Relaxed structures: CdAl4As4Se

In CdAl4As4Se, a fraction x of the As atoms was replaced by Sb. Every composition used one cell of 20 atoms with 8 of these sites, and the atoms and the lattice relaxed.

CdAl4As4Se (Cm), relaxed in PBEsol (VASP):
{"group": "Cm", "cell": {"a": 7.008, "b": 4.06, "c": 16.882, "beta": 97.86}, "sites": [["Al", "2a", 0.1002, 0.5, 0.8003], ["Al", "2a", 0.2015, 0, 0.6052], ["Al", "2a", 0.3034, 0.5, 0.4102], ["Al", "2a", 0.4049, 0, 0.2158], ["As", "2a", 0.0508, 0.5, 0.6526], ["As", "2a", 0.1529, 0, 0.4576], ["As", "2a", 0.2539, 0.5, 0.2625], ["As", "2a", 0.4493, 0.5, 0.8467], ["Cd", "2a", 0.4999, 0.5, 0.0002], ["Se", "2a", 0.3576, 0, 0.0722]]}

CdAl4As4Se (Cm), relaxed in TM (VASP):
{"group": "Cm", "cell": {"a": 6.974, "b": 4.039, "c": 16.881, "beta": 97.83}, "sites": [["Al", "2a", 0.0947, 0.5, 0.7829], ["Al", "2a", 0.1964, 0, 0.5894], ["Al", "2a", 0.2986, 0.5, 0.3952], ["Al", "2a", 0.4002, 0, 0.2009], ["As", "2a", 0.0512, 0, 0.1547], ["As", "2a", 0.2457, 0, 0.7364], ["As", "2a", 0.3471, 0.5, 0.5421], ["As", "2a", 0.4493, 0, 0.348], ["Cd", "2a", 0.0004, 0, 0.001], ["Se", "2a", 0.1417, 0.5, 0.9259]]}

CdAl4Sb2As2Se (Pm), relaxed in TM (VASP):
{"group": "Pm", "cell": {"a": 7.242, "b": 4.192, "c": 17.362, "beta": 97.98}, "sites": [["Al", "1a", 0.2101, 0, 0.5869], ["Al", "1a", 0.4097, 0, 0.1912], ["Al", "1a", 0.6085, 0, 0.7901], ["Al", "1a", 0.8095, 0, 0.392], ["Al", "1b", 0.0807, 0.5, 0.7876], ["Al", "1b", 0.288, 0.5, 0.3976], ["Al", "1b", 0.6825, 0.5, 0.5974], ["Al", "1b", 0.8899, 0.5, 0.2033], ["As", "1b", 0.3472, 0.5, 0.5421], ["As", "1b", 0.554, 0.5, 0.1505], ["As", "1b", 0.7417, 0.5, 0.7428], ["As", "1b", 0.9496, 0.5, 0.3481], ["Cd", "1a", 0.9965, 0, 0.9902], ["Cd", "1b", 0.5048, 0.5, 0.9991], ["Sb", "1a", 0.0465, 0, 0.1483], ["Sb", "1a", 0.2493, 0, 0.7395], ["Sb", "1a", 0.4486, 0, 0.3444], ["Sb", "1a", 0.8463, 0, 0.5453], ["Se", "1a", 0.641, 0, 0.9291], ["Se", "1b", 0.1466, 0.5, 0.9274]]}

CdAl4Sb4Se (Cm), relaxed in PBEsol (VASP):
{"group": "Cm", "cell": {"a": 7.529, "b": 4.366, "c": 17.869, "beta": 97.97}, "sites": [["Al", "2a", 0.1024, 0.5, 0.8072], ["Al", "2a", 0.2017, 0, 0.6061], ["Al", "2a", 0.3019, 0.5, 0.4049], ["Al", "2a", 0.4011, 0, 0.2043], ["Cd", "2a", 0.0037, 0, 0.012], ["Sb", "2a", 0.0519, 0.5, 0.656], ["Sb", "2a", 0.1522, 0, 0.4549], ["Sb", "2a", 0.2511, 0.5, 0.2538], ["Sb", "2a", 0.4525, 0.5, 0.8565], ["Se", "2a", 0.356, 0, 0.0678]]}

CdAl4Sb4Se (Cm), relaxed in TM (VASP):
{"group": "Cm", "cell": {"a": 7.502, "b": 4.349, "c": 17.85, "beta": 97.95}, "sites": [["Al", "2a", 0.1021, 0.5, 0.8063], ["Al", "2a", 0.2015, 0, 0.6057], ["Al", "2a", 0.302, 0.5, 0.4052], ["Al", "2a", 0.4014, 0, 0.2052], ["Cd", "2a", 0.0036, 0, 0.0112], ["Sb", "2a", 0.0517, 0.5, 0.6555], ["Sb", "2a", 0.1522, 0, 0.4551], ["Sb", "2a", 0.2514, 0.5, 0.2545], ["Sb", "2a", 0.4521, 0.5, 0.8556], ["Se", "2a", 0.3566, 0, 0.0692]]}
